Relaxed structures: amorphous Hf50La24Sr20Nb6 oxide

A learned potential made each cell by melting and quenching, and DFT then relaxed it at 0 K.

A cell of the glass, with its volume free (Hf18La9Nb3O64Sr7), relaxed in r2SCAN+rVV10:
101
Lattice="11.5395 0 0 0 11.5395 0 0 0 11.5395" pbc="T T T"
O 1.715 2.577 0.085
O 0.781 9.488 0.134
O 8.296 4.756 0.379
O 4.036 8.286 0.388
O 5.519 2.695 0.509
Sr 11.182 5.627 0.636
Hf 10.685 10.6 0.637
O 9.199 0.566 0.712
Hf 3.439 3.537 0.655
Hf 6.363 5.689 0.66
O 4.417 5.359 0.88
Hf 2.975 6.756 0.965
O 1.996 4.849 1.495
O 0.153 0.568 1.662
O 6.616 7.167 1.84
Sr 8.781 8.161 1.862
O 3.217 11.186 2.002
O 10.492 3.291 2.078
O 3.785 2.597 2.423
O 6.626 4.491 2.413
Sr 5.055 9.141 2.374
O 10.399 9.887 2.44
O 9.777 6.027 2.513
Hf 8.705 4.22 2.569
Hf 5.872 2.543 2.667
O 2.667 7.511 2.764
Sr 1.413 9.643 2.822
O 7.362 9.926 2.835
O 7.969 2.267 2.963
La 1.23 3.249 3.133
La 9.811 0.789 3.197
O 5.638 0.718 3.549
Hf 3.702 0.363 3.757
O 3.691 9.904 4.185
O 0.935 5.188 4.4
O 2.456 1.85 4.452
O 8.505 4.763 4.456
La 6.269 5.795 4.526
Hf 2.175 6.697 4.507
O 5.699 3.177 4.639
O 0.463 7.907 4.611
Nb 7.599 9.575 4.605
O 3.856 5.612 4.749
O 6.138 8.223 4.729
O 8.976 8.246 4.681
O 0.981 10.916 4.787
La 10.298 6.16 4.911
O 8.972 10.991 4.928
O 11.442 2.328 5.041
La 10.842 9.586 5.75
La 6.839 1.37 5.844
Hf 1.383 0.949 5.918
O 6.555 10.585 5.893
O 3.656 0.248 5.994
La 4.573 9.374 6.176
La 4.067 3.762 6.256
O 2.614 7.697 6.298
O 10.95 0.479 6.647
O 8.581 2.389 6.76
Hf 10.458 2.654 6.804
O 6.06 5.338 6.784
O 10.796 4.672 6.985
O 2.438 2.326 7.218
O 9.998 7.645 7.391
O 5.187 1.929 7.789
O 3.105 5.181 7.894
O 1.71 11.507 7.917
Nb 3.652 0.628 7.973
Nb 2.908 7.008 7.999
O 4.791 7.415 8.085
O 4.51 10.557 8.244
Hf 10.555 6.016 8.471
Hf 6.595 6.256 8.48
Hf 11.299 0.06 8.578
O 11.268 2.153 8.601
O 0.98 6.618 8.606
O 7.468 8.167 8.625
O 8.535 5.575 8.659
O 11.356 9.526 8.672
O 9.174 10.964 8.739
Sr 1.693 3.638 9.133
Hf 9.281 8.873 9.063
O 2.683 8.48 9.276
O 6.578 3.989 9.494
O 3.675 1.113 9.819
Hf 5.395 2.376 9.993
Hf 8.495 4.087 10.036
Hf 0.841 8.289 10.037
Sr 5.221 8.965 9.965
O 8.838 2.143 10.106
O 10.584 4.531 10.052
O 10.387 7.453 10.133
O 3.868 3.666 10.227
O 6.416 0.509 10.321
Hf 8.309 0.235 10.448
O 6.182 6.555 10.426
O 11.42 0.229 10.564
O 9.043 9.741 11.039
O 1.44 6.823 11.287
Sr 2.277 0.118 11.508
La 10.948 2.278 11.485

A cell of the glass, with its volume free (Hf19La9NbO62Sr8), relaxed in r2SCAN+rVV10:
99
Lattice="11.2311 0 0 0 11.2311 0 0 0 11.2311" pbc="T T T"
O 7.801 5.273 0.056
O 10.653 7.813 0.059
La 2.786 11.113 0.101
Hf 9.693 9.598 0.205
O 1.364 4.637 0.344
O 0.528 10.406 0.294
O 5.238 6.425 0.47
Hf 6.333 10.331 0.573
La 10.192 5.503 0.849
O 2.548 7.34 0.941
O 7.83 0.272 1.129
Hf 6.162 4.777 1.223
Sr 0.069 1.55 1.269
O 6.477 2.737 1.497
Hf 4.332 7.873 1.604
Hf 4.356 2.2 1.887
O 6.096 8.896 1.929
O 4.276 4.202 1.997
O 5.401 0.405 2.123
O 2.576 1.177 2.243
Sr 0.932 8.726 2.233
O 9.68 9.611 2.205
Sr 1.897 5.31 2.714
Hf 7.32 1.328 2.759
O 9.308 1.532 2.757
O 11 6.699 2.882
O 0.666 3.166 3.017
O 6.827 5.543 2.963
Sr 7.872 7.935 3.016
O 9.386 4.3 3.082
O 3.437 9.165 3.119
O 4.138 6.585 3.237
O 0.316 0.502 3.627
O 7.565 10.63 3.929
Hf 9.854 10.809 3.916
O 4.171 2.139 3.952
Hf 10.247 2.777 4.122
Hf 1.962 2.089 4.194
O 6.96 2.863 4.208
La 4.257 11.043 4.31
Hf 8.044 4.822 4.446
La 4.745 4.497 4.481
O 10.762 9.175 4.692
O 1.726 7.458 4.824
Hf 3.654 7.82 4.779
O 8.794 6.646 4.949
Hf 10.835 6.993 4.865
O 2.617 3.918 4.965
O 6.046 8.242 4.983
O 9.38 1.04 5.245
O 2.453 0.535 5.447
O 0.437 2.387 5.622
O 0 5.271 5.572
Nb 6.936 9.833 5.657
O 9.095 3.535 5.789
O 6.609 5.082 5.965
O 5.988 0.144 6.068
O 4.241 6.399 6.075
O 3.452 9.282 6.217
La 1.118 9.745 6.318
O 8.586 9.706 6.368
La 6.884 2.466 6.648
Sr 1.984 5.548 6.892
Hf 6.14 6.883 6.93
Hf 10.145 1.856 6.958
O 0.095 7.576 7.228
O 0.157 0.374 7.534
Sr 2.416 1.919 7.538
Sr 9.629 5.312 7.509
O 6.188 8.956 7.482
O 4.848 2.513 7.739
O 8.463 1.205 7.917
O 7.704 6.606 8.17
O 10.704 3.224 8.269
O 7.577 3.834 8.584
O 5.172 6.381 8.638
La 3.935 9.028 8.66
La 8.048 10.215 8.671
O 2.301 4.013 8.871
O 1.571 9.659 8.94
O 2.37 7.186 9.025
O 3.682 0.334 9.138
Hf 0.385 7.686 9.232
O 10.207 9.307 9.241
Hf 6.783 5.344 9.502
O 11.087 5.719 9.509
Hf 0.173 11.078 9.477
Hf 4.951 1.869 9.594
Hf 0.575 3.679 9.904
O 6.334 0.496 10.046
O 1.075 1.571 10.084
O 9.628 0.209 10.373
O 5.472 3.962 10.416
Sr 8.282 2.245 10.459
La 3.288 5.529 10.454
O 7.768 9.224 10.86
O 3.788 1.978 11.225
O 10.242 3.359 11.217
O 4.449 9.459 11.154

A cell of the glass, with its volume free (Hf18La9Nb3O64Sr7), relaxed in r2SCAN+rVV10:
101
Lattice="11.496 0 0 0 11.496 0 0 0 11.496" pbc="T T T"
O 1.867 1.503 0.016
O 6.207 3.254 0.006
O 11.136 3.457 0.345
Hf 11.302 1.474 0.393
Nb 6.036 10.738 0.43
O 9.328 1.021 0.765
O 1.231 6.659 0.841
O 7.951 9.998 0.778
O 0.32 10.828 0.79
Sr 7.947 7.41 0.879
Nb 0.469 8.293 0.866
O 9.221 5.288 1.057
O 5.701 6.133 1.192
Sr 3.794 7.86 1.329
O 6.621 0.632 1.738
Sr 8.131 3.241 1.717
O 3.809 4.192 1.798
O 10.522 7.749 1.98
O 2.584 11.384 2.022
Hf 8.559 11.293 2.226
O 1.557 9.016 2.252
O 5.148 9.88 2.3
La 2.61 2.351 2.362
O 0.256 1.414 2.454
Sr 11.19 5.44 2.532
O 10.124 10.237 2.782
Hf 0.621 10.795 3.008
O 7.955 8.097 3.191
La 5.277 5.304 3.345
O 4.462 1.269 3.646
O 8.705 1.414 3.59
O 9.825 3.861 3.611
Hf 3.847 10.902 3.571
O 6.573 3.364 3.688
O 4.74 7.589 3.654
Hf 6.521 1.409 3.88
Hf 9.861 8.463 3.876
Hf 6.28 8.946 3.903
O 7.321 10.778 3.909
Hf 10.759 2.228 4.123
O 1.16 3.107 4.397
O 2.084 11.269 4.47
O 10.485 6.71 4.567
O 0.26 9.285 4.641
O 11.012 0.265 4.705
O 4.756 9.949 5.091
O 4.436 5.432 5.457
O 6.635 7.892 5.607
O 9.221 9.111 5.709
O 6.51 1.256 5.809
Sr 9.361 4.832 5.833
La 8.675 0.049 6.046
Hf 0.824 11.033 6.122
O 10.501 2.568 6.187
La 4.377 7.493 6.195
La 0.48 7.483 6.254
Hf 1.14 3.424 6.475
Sr 5.179 3.368 6.47
O 0.382 5.228 6.569
O 2.061 9.642 6.885
O 1.319 1.293 7.023
Hf 7.91 8.437 7.079
O 7.228 10.259 7.281
Sr 5.043 11.054 7.338
O 2.852 3.737 7.383
O 7.25 4.266 7.355
O 10.732 11.173 7.373
O 9.199 6.716 7.633
O 2.521 7.123 7.775
Hf 10.787 1.588 8.139
O 6.518 7.295 8.171
O 8.811 1.237 8.413
O 4.921 1.765 8.368
O 0.252 8.342 8.479
O 0.456 3.218 8.563
O 4.303 8.894 8.635
Hf 7.646 5.587 8.73
Hf 2.275 9.044 8.8
O 8.896 8.978 8.89
La 2.752 1.956 9.134
La 2.01 5.364 9.197
La 6.885 2.294 9.449
Nb 10.197 7.655 9.358
O 2.408 11.028 9.389
O 8.664 3.967 9.703
Hf 5.272 7.566 9.805
O 6.03 5.549 9.919
O 11.284 6.021 9.85
O 11.033 0.843 9.997
O 8.794 6.543 10.241
La 9.126 10.872 10.184
O 3.375 3.868 10.338
O 6.812 0.054 10.409
O 3.732 6.623 10.581
Hf 10.012 4.811 10.843
O 10.526 8.662 10.933
O 1.923 8.963 10.922
O 5.827 8.775 11.265
Hf 4.849 4.676 11.477
Hf 2.237 10.969 11.459
O 4.274 11.11 11.484

A cell of the glass, with its volume free (Hf19La8Nb2O63Sr8), relaxed in r2SCAN+rVV10:
100
Lattice="11.3635 0 0 0 11.3635 0 0 0 11.3635" pbc="T T T"
O 5.64 2.278 0.016
Nb 8.891 4.888 0.418
Sr 6.902 9.807 0.619
O 0.539 2.932 0.662
O 6.956 4.836 0.726
O 10.666 5.617 0.747
Hf 1.242 4.779 0.809
O 9.595 10.251 0.96
Nb 4.13 2.474 1.241
O 2.508 9.665 1.233
O 1.814 6.798 1.372
Hf 3.528 7.826 1.428
La 0.272 8.767 1.528
O 2.971 3.922 1.672
O 4.796 6.308 1.847
O 3.432 0.804 1.896
La 7.54 2.352 1.994
O 5.063 9.18 2.116
O 7.313 0.207 2.456
O 8.833 4.575 2.462
O 5.319 2.899 2.619
O 9.754 1.577 2.663
La 0.716 1.905 2.696
Hf 9.247 11.032 2.844
O 10.327 7.289 2.878
O 8.069 9.102 2.869
O 0.757 4.521 3.006
O 11.328 10.526 3.034
Hf 3.41 10.356 3.08
Sr 6.404 5.021 3.239
Hf 10.382 5.277 3.506
O 2.761 8.484 3.544
Hf 6.181 8.53 3.783
Sr 3.111 5.529 3.918
O 7.495 6.821 4.147
Hf 9.074 8.069 4.276
O 2.305 11.197 4.469
O 4.804 9.93 4.559
O 7.431 2.472 4.699
O 4.905 7.318 4.732
O 9.287 11.027 4.844
O 0.279 1.383 4.919
Sr 6.62 0.138 5.025
O 10.156 4.038 5.091
Hf 0.394 10.708 5.138
O 10.172 6.466 5.285
O 10.674 8.901 5.278
O 5.081 4.67 5.429
O 7.371 8.966 5.419
La 9.581 1.888 5.75
O 2.195 6.799 5.766
Hf 3.582 8.558 5.819
O 5.027 1.606 5.878
Hf 6.138 3.174 6.148
Hf 0.389 7.449 6.285
O 7.698 4.623 6.414
O 1.73 9.374 6.354
La 6.415 6.569 6.529
Sr 3.116 0.867 6.815
Hf 9.614 5.054 6.841
O 11.157 11.039 7.064
Sr 9.033 9.669 7.156
O 4.141 7.258 7.34
O 4.572 9.866 7.302
O 7.558 0.485 7.361
O 0.196 5.76 7.515
O 8.653 6.809 7.605
O 9.809 3.287 7.823
O 11.211 8.357 7.949
O 3.059 3.217 8.141
O 6.188 3.143 8.249
La 2.662 5.401 8.233
O 6.718 8.867 8.355
Hf 1.029 9.954 8.41
Hf 6.165 10.893 8.532
O 1.845 0.351 8.909
O 4.716 0.849 8.899
Hf 4.621 8.372 8.999
O 5.91 6.571 9.15
O 2.667 8.981 9.114
La 8.259 2.18 9.22
Hf 7.794 7.41 9.423
Hf 4.571 2.811 9.472
Sr 0.76 2.48 9.587
O 10.21 0.991 9.698
Sr 11.056 6.847 9.744
O 9.146 8.841 9.67
O 7.697 11.245 10.011
O 8.873 5.712 10.069
O 4.385 4.684 10.238
O 1.393 5.093 10.185
O 5.176 9.974 10.185
O 0.244 9.746 10.372
Hf 9.73 10.613 10.419
La 3.182 11.095 10.658
O 3.114 2.123 10.854
O 4.108 7.533 10.895
Hf 5.535 6.026 11.198
O 7.056 7.462 11.313
O 8.958 3.128 11.359

A cell of the glass, with its volume free (Hf19La10Nb2O65Sr7), relaxed in r2SCAN+rVV10:
103
Lattice="11.5317 0 0 0 11.5317 0 0 0 11.5317" pbc="T T T"
O 1.576 5.894 0.021
O 10.543 5.867 0.029
O 11.081 10.867 0.054
La 10.48 3.577 0.154
O 8.083 4.328 0.186
O 8.065 10.363 0.161
Sr 4.092 1.098 0.252
Hf 1.434 9.658 0.567
O 0.758 1.827 0.76
O 6.338 1.932 0.761
O 0.026 8.12 0.793
O 5.69 8.56 0.774
O 3.143 3.563 0.877
O 2.93 8.724 1.339
O 9.509 1.78 1.725
Sr 9.209 8.463 1.703
La 5.935 4.282 1.754
Hf 11.108 0.415 1.895
Hf 0.268 6.266 1.932
O 4.475 6.313 2.033
O 0.194 4.196 2.153
La 7.49 0.444 2.299
Hf 1.844 2.779 2.273
O 7.169 6.351 2.26
O 1.067 10.616 2.271
Nb 5.808 7.601 2.399
O 3.322 1.451 2.625
O 9.715 10.741 2.934
O 10.153 6.61 3.007
O 1.559 6.956 3.145
O 5.246 11.001 3.12
O 0.443 1.54 3.405
O 7.253 8.586 3.469
O 6.147 2.038 3.65
O 2.495 3.965 3.835
Sr 2.227 9.148 3.758
O 5.515 4.984 4.047
O 4.713 8.268 3.955
La 10.206 3.237 4.136
O 8.118 4.185 4.134
Hf 4.449 1.002 4.237
Sr 3.44 6.157 4.381
O 7.553 11.021 4.528
La 8.503 6.578 4.589
Hf 5.954 9.783 4.626
Hf 6.379 3.543 4.955
Hf 9.443 10.595 5.029
O 10.057 1.042 5.216
O 2.545 1.107 5.277
O 0.132 10.395 5.254
Hf 0.563 0.791 5.461
O 0.529 2.958 5.634
Hf 2.511 3.162 5.585
O 4.526 2.697 5.69
O 4.974 11.22 5.74
O 9.438 8.717 5.79
O 2.157 7.424 6.208
O 9.42 3.197 6.43
O 6.219 8.926 6.548
O 9.686 5.813 6.576
O 6.795 3.446 6.881
O 4.473 5.816 6.89
O 7.203 6.279 6.866
O 8.636 11.352 6.953
Sr 0.49 8.87 7.091
O 2.349 4.342 7.176
O 0.051 1.086 7.453
Hf 9.65 1.474 7.467
Hf 5.605 7.306 7.526
Hf 8.327 4.553 7.617
Sr 11.438 4.305 7.678
La 6.374 11.181 7.691
Hf 2.641 6.323 7.765
La 8.838 7.843 7.899
O 2.081 10.488 8.038
La 4.823 3.521 8.257
O 0.747 6.481 8.611
O 3.815 7.859 8.578
O 9.283 3.105 8.866
O 6.036 1.518 8.973
O 7.96 9.78 9.127
O 8.928 5.883 9.184
O 6.835 4.418 9.278
O 6.508 7.432 9.306
Hf 3.145 9.692 9.37
O 9.566 0.645 9.494
O 3.43 5.26 9.548
O 10.557 8.75 9.502
Sr 1.046 0.979 9.688
O 5.183 10.066 9.681
O 3.202 2.419 9.8
O 0.53 3.497 9.957
O 1.817 8.431 10.325
Hf 9.571 10.406 10.296
La 7.61 2.234 10.368
Hf 0.112 7.115 10.444
Hf 2.323 4.016 10.623
Nb 7.54 5.792 10.635
Hf 6.741 9.057 10.605
O 2.539 10.932 10.881
O 8.088 7.574 11.233
O 5.787 5.683 11.349
La 3.679 6.995 11.436

A cell of the glass, with its volume free (Hf18La8Nb2O61Sr8), relaxed in r2SCAN+rVV10:
97
Lattice="11.3249 0 0 0 11.3249 0 0 0 11.3249" pbc="T T T"
Hf 9.502 1.887 0.201
O 7.425 7.217 0.233
O 5.53 4.731 0.326
O 8.364 0.227 0.627
O 9.339 9.148 0.643
Sr 4.828 7.013 0.674
O 4.77 1.984 0.861
O 10.632 6.886 0.869
Sr 1.27 1.191 1.125
O 7.795 2.751 1.051
Hf 6.505 1.1 1.215
O 1.745 3.74 1.417
Hf 3.952 10.15 1.358
O 5.993 10.355 1.621
Hf 0.635 8.384 1.694
Hf 8.731 7.498 1.763
O 2.776 8.587 1.849
Hf 9.653 10.637 1.957
O 10.212 1.409 2.085
Sr 11.152 4.979 2.211
O 0.291 10.334 2.164
Sr 4.088 3.887 2.285
O 8.472 5.544 2.276
O 2.911 0.234 2.393
O 4.671 6.287 2.939
O 7.214 8.256 3.009
O 10.135 8.367 3.103
O 1.017 7.009 3.214
O 6.218 0.92 3.304
Sr 8.533 3.042 3.416
Hf 6.593 10.103 3.627
O 8.57 10.73 3.642
O 6.214 3.888 3.724
O 4.433 9.874 3.685
La 6.665 6.181 4.146
La 3.272 7.636 4.059
Hf 3.379 0.272 4.248
O 3.698 2.247 4.239
O 10.398 5.411 4.426
O 10.691 2.769 4.667
Hf 5.713 2.342 4.823
Hf 10.827 7.483 4.843
Sr 10.6 0.421 4.908
O 1.787 11.077 5.294
O 7.576 1.979 5.486
O 8.867 7.444 5.591
O 6.32 9.686 5.645
O 1.492 7.747 5.653
O 4.789 0.547 5.849
Nb 10.914 4.202 5.791
O 4.522 6.374 5.807
O 10.824 9.401 5.84
O 1.387 4.207 6.189
O 7.202 5.369 6.371
O 5.335 3.189 6.611
Hf 1.335 9.54 6.659
O 10.835 6.198 6.789
La 8.556 9.592 6.878
O 9.522 3.951 7.128
Hf 5.315 5.124 7.09
O 3.562 9.284 7.095
Nb 5.068 10.474 7.065
O 9.453 0.591 7.162
Hf 8.795 6.186 7.275
Sr 2.674 2.355 7.395
La 1.86 6.196 7.507
La 7.481 1.976 7.717
O 3.56 4.689 8.094
O 6.629 10.618 8.096
O 1.14 11.009 8.075
O 0.266 2.394 8.326
O 8.395 7.819 8.301
O 1.109 8.282 8.297
O 4.091 0.243 8.46
Hf 10.75 0.443 8.731
O 5.937 5.539 8.989
O 9.799 9.996 9.024
Hf 10.4 3.842 9.077
O 5.534 2.728 9.337
O 0.645 5.151 9.31
O 9.163 5.475 9.259
O 8.956 2.406 9.569
La 2.634 9.576 9.66
Hf 4.58 4.391 9.924
La 10.476 7.911 9.89
O 2.914 2.853 10.1
Hf 4.43 1.255 10.256
Sr 7.235 9.606 10.507
O 6.128 0.399 10.66
O 10.922 0.701 10.729
Hf 1.651 4.207 10.835
O 3.063 5.563 10.829
O 4.495 9.101 10.96
O 0.983 8.734 11.066
O 10.758 3.606 11.179
La 7.701 4.968 11.154
O 3.042 11.306 11.168
